Relaxed point defects in FeCo (Pm-3m)

Each is one defect in a periodic cell, named by the atoms that it adds and removes. Nearby atoms may have rearranged, and its site needn't be the most stable one. Unless it was free, the lattice is the bulk crystal's, which may come from another functional.

One Fe vacancy (Co32Fe31, net moment 147.8 μB), relaxed in r2SCAN+rVV10:
63
Lattice="5.6571 -5.6571 -5.6571 5.6571 5.6571 -5.6571 5.6571 5.6571 5.6571" pbc="T T T"
Fe 8.495 0 -8.495
Co 7.071 -1.411 -7.071
Co 7.071 1.411 -7.071
Co 9.9 1.414 -7.068
Fe 5.657 -2.859 -5.657
Fe 5.657 0 -5.657
Fe 8.486 0 -5.657
Fe 8.476 2.838 -5.657
Fe 11.314 2.829 -5.657
Fe 5.657 2.859 -5.657
Co 4.244 -4.244 -4.244
Co 4.243 -1.411 -4.243
Co 7.071 -1.411 -4.243
Co 4.243 1.411 -4.243
Co 7.071 1.411 -4.243
Co 9.9 1.414 -4.246
Co 4.244 4.244 -4.244
Co 7.071 4.244 -4.244
Co 9.903 4.243 -4.243
Co 12.725 4.243 -4.243
Fe 5.657 5.657 -2.859
Fe 2.829 -2.829 -2.829
Fe 5.657 -2.838 -2.838
Fe 2.819 0 -2.819
Fe 5.657 0 -2.829
Fe 8.495 0 -2.819
Fe 2.829 2.829 -2.829
Fe 5.657 2.838 -2.838
Fe 8.486 2.829 -2.829
Fe 11.314 2.819 -2.819
Fe 8.476 5.657 -2.838
Fe 11.314 5.657 -2.829
Co 1.414 -1.414 -1.414
Co 4.246 -1.414 -1.414
Co 7.068 -1.414 -1.414
Co 1.414 1.414 -1.414
Co 4.246 1.414 -1.414
Co 7.068 1.414 -1.414
Co 9.901 1.414 -1.414
Co 4.243 4.243 -1.411
Co 7.071 4.243 -1.411
Co 9.9 4.246 -1.414
Co 7.071 7.071 -1.411
Co 9.9 7.068 -1.414
Fe 2.798 0 0
Fe 5.657 0 0
Fe 8.516 0 0
Fe 2.819 2.819 0
Fe 5.657 2.829 0
Fe 8.495 2.819 0
Fe 5.657 5.657 0
Fe 8.486 5.657 0
Fe 8.495 8.495 0
Co 1.414 1.414 1.414
Co 4.246 1.414 1.414
Co 7.068 1.414 1.414
Co 4.243 4.243 1.411
Co 7.071 4.243 1.411
Co 7.071 7.071 1.411
Fe 2.829 2.829 2.829
Fe 5.657 2.838 2.838
Fe 5.657 5.657 2.859
Co 4.244 4.244 4.244

One Co vacancy (Co31Fe32, net moment 149.7 μB), relaxed in r2SCAN+rVV10:
63
Lattice="5.6571 -5.6571 -5.6571 5.6571 5.6571 -5.6571 5.6571 5.6571 5.6571" pbc="T T T"
Fe 8.488 -0.004 -8.482
Co 7.071 -1.421 -7.065
Co 7.071 1.414 -7.071
Co 9.906 1.414 -7.078
Fe 8.49 -0.002 -5.661
Fe 8.49 2.831 -5.661
Fe 11.31 2.833 -5.659
Fe 5.7 -2.872 -5.614
Co 4.249 -1.421 -4.243
Co 7.071 -1.393 -4.243
Co 4.243 1.414 -4.243
Co 7.071 1.414 -4.243
Co 9.9 1.414 -4.243
Co 4.249 4.249 -4.243
Co 7.071 4.221 -4.243
Co 9.893 4.249 -4.243
Co 12.728 4.243 -4.243
Fe 5.7 -2.872 -2.872
Fe 5.7 5.7 -2.872
Fe 8.442 5.7 -2.872
Fe 2.831 -2.825 -2.825
Fe 2.833 -0.004 -2.826
Fe 5.653 -0.002 -2.825
Fe 8.49 -0.002 -2.825
Fe 2.833 2.833 -2.826
Fe 5.653 2.831 -2.825
Fe 8.49 2.831 -2.825
Fe 11.31 2.833 -2.826
Fe 11.312 5.653 -2.825
Co 1.414 -1.408 -1.408
Co 4.243 -1.414 -1.414
Co 7.071 -1.421 -1.421
Co 4.236 1.414 -1.408
Co 7.071 1.414 -1.414
Co 9.906 1.414 -1.408
Co 4.243 4.243 -1.414
Co 7.071 4.249 -1.421
Co 9.9 4.243 -1.414
Co 7.071 7.071 -1.393
Co 9.893 7.071 -1.421
Fe 0.043 0.043 0.043
Fe 2.785 0.043 0.043
Fe 5.655 -0.004 -0.004
Fe 8.488 -0.004 -0.004
Fe 2.785 2.785 0.043
Fe 5.655 2.833 -0.004
Fe 8.488 2.833 -0.004
Fe 5.653 5.653 -0.002
Fe 8.49 5.653 -0.002
Fe 11.31 5.655 -0.004
Fe 8.49 8.49 -0.002
Fe 11.31 8.488 -0.004
Co 4.264 1.414 1.414
Co 7.071 1.414 1.414
Co 9.878 1.414 1.414
Co 4.236 4.236 1.414
Co 7.071 4.243 1.414
Co 7.071 7.071 1.414
Fe 2.785 2.785 2.785
Fe 5.655 2.833 2.833
Fe 5.653 5.653 2.831
Co 4.243 4.243 4.243
Co 7.071 7.071 4.221
